Relaxed structures: F-43m ZnS(100) on I-42m Cu2HgGeS4(001)

2 cells of ZnS(100) on 1 of Cu2HgGeS4(001), with [001] along [100]; the film is strained by +2.2% and +2.2% in the plane and −2.8% along its normal. The learned potential PET-MAD placed the film on the substrate, for up to three pairs of terminations. DFT then relaxed up to 6 Å on each side of the interface, with the rest of the substrate held and the rest of the film rigid, and the same atoms of each slab alone.

The strained slab of F-43m ZnS(100) alone (14 S and 14 Zn atoms), relaxed in r2SCAN+rVV10:
28
Lattice="5.4911 0 0 0 5.4911 0 0 0 30.24" pbc="T T F"
Zn 2.743 5.487 7.06
S 4.239 1.494 7.231
S 1.245 3.989 7.234
Zn 2.74 2.739 8.581
Zn 5.484 5.485 8.58
S 1.378 1.355 9.905
S 4.106 4.119 9.906
Zn 5.489 2.737 11.199
Zn 2.743 5.484 11.22
S 4.117 1.364 12.511
S 1.372 4.11 12.511
Zn 2.744 2.737 13.817
Zn 5.49 5.483 13.817
S 1.372 1.364 15.122
S 4.117 4.11 15.122
Zn 5.49 2.737 16.428
Zn 2.744 5.483 16.428
S 4.117 1.364 17.733
S 1.372 4.11 17.733
Zn 2.743 2.737 19.039
Zn 5.489 5.481 19.016
S 1.358 1.352 20.34
S 4.127 4.121 20.341
Zn 5.485 2.734 21.659
Zn 2.74 5.481 21.66
S 3.989 1.486 23.008
S 1.492 3.982 23.008
Zn 5.488 5.48 23.18

The interface (10 Cu, 5 Ge, 5 Hg, 34 S and 14 Zn atoms), relaxed in r2SCAN+rVV10:
68
Lattice="5.4911 0 0 0 5.4911 0 0 0 60.48" pbc="T T F"
Cu 0.001 2.759 7.865
S 3.838 1.435 7.996
S 1.667 4.066 7.996
Hg 5.489 0 9.332
Ge 2.746 2.746 9.46
S 1.494 1.497 10.853
S 4.003 3.991 10.854
Cu 0.002 2.743 12.04
Cu 2.748 5.487 12.028
S 4.255 1.236 13.229
S 1.236 4.255 13.229
Ge 0 0 14.644
Hg 2.746 2.746 14.644
S 1.236 1.236 16.059
S 4.255 4.255 16.059
Cu 2.746 0 17.254
Cu 0 2.746 17.254
S 3.981 1.51 18.449
S 1.51 3.981 18.449
Hg 0 0 19.864
Ge 2.746 2.746 19.864
S 1.51 1.51 21.279
S 3.981 3.981 21.279
Cu 2.746 0 22.474
Cu 0 2.746 22.474
S 4.255 1.236 23.669
S 1.236 4.255 23.669
Ge 0 0 25.084
Hg 2.746 2.746 25.084
S 1.236 1.236 26.499
S 4.255 4.255 26.499
Cu 0.005 2.748 27.695
Cu 2.741 5.485 27.701
S 3.987 1.507 28.872
S 1.481 4 28.903
Ge 2.742 2.749 30.278
Hg 5.475 0.017 30.386
S 1.658 1.438 31.731
S 3.903 4.005 31.724
Cu 5.291 2.408 32.309
S 4.367 1.094 33.949
Zn 0.162 0.249 35.497
Zn 3.499 2.378 35.486
S 1.802 1.303 36.721
S 4.561 4.027 36.708
Zn 3.15 5.372 38.023
Zn 0.428 2.664 38.051
S 4.532 1.268 39.331
S 1.795 4.024 39.349
Zn 3.165 2.647 40.646
Zn 0.419 5.393 40.646
S 1.792 1.275 41.952
S 4.538 4.02 41.952
Zn 0.419 2.647 43.257
Zn 3.165 5.393 43.257
S 4.538 1.275 44.562
S 1.792 4.02 44.562
Zn 3.165 2.647 45.868
Zn 0.419 5.393 45.868
S 1.791 1.275 47.186
S 4.537 4.02 47.155
Zn 0.396 2.666 48.476
Zn 3.181 5.372 48.473
S 4.535 1.271 49.793
S 1.793 4.017 49.793
Zn 0.751 0.228 51.006
Zn 2.83 2.308 51.008
S 1.781 1.276 52.599

The strained slab of F-43m ZnS(100) alone (14 S and 14 Zn atoms), relaxed in r2SCAN+rVV10:
28
Lattice="5.4911 0 0 0 5.4911 0 0 0 32" pbc="T T F"
S 4.524 1.27 6.658
Zn 0.082 0.24 8.249
Zn 3.496 2.318 8.253
S 1.788 1.275 9.464
S 4.536 4.021 9.465
Zn 0.434 2.666 10.782
Zn 3.14 5.372 10.78
S 4.535 1.272 12.071
S 1.79 4.018 12.1
Zn 3.163 2.645 13.389
Zn 0.417 5.391 13.389
S 1.79 1.272 14.694
S 4.536 4.018 14.694
Zn 0.417 2.645 15.999
Zn 3.163 5.391 15.999
S 4.536 1.272 17.305
S 1.79 4.018 17.305
Zn 3.163 2.645 18.61
Zn 0.417 5.391 18.61
S 1.789 1.273 19.929
S 4.535 4.018 19.898
Zn 0.394 2.664 21.218
Zn 3.179 5.37 21.216
S 4.533 1.269 22.535
S 1.791 4.015 22.535
Zn 0.749 0.226 23.748
Zn 2.828 2.305 23.751
S 1.779 1.274 25.342
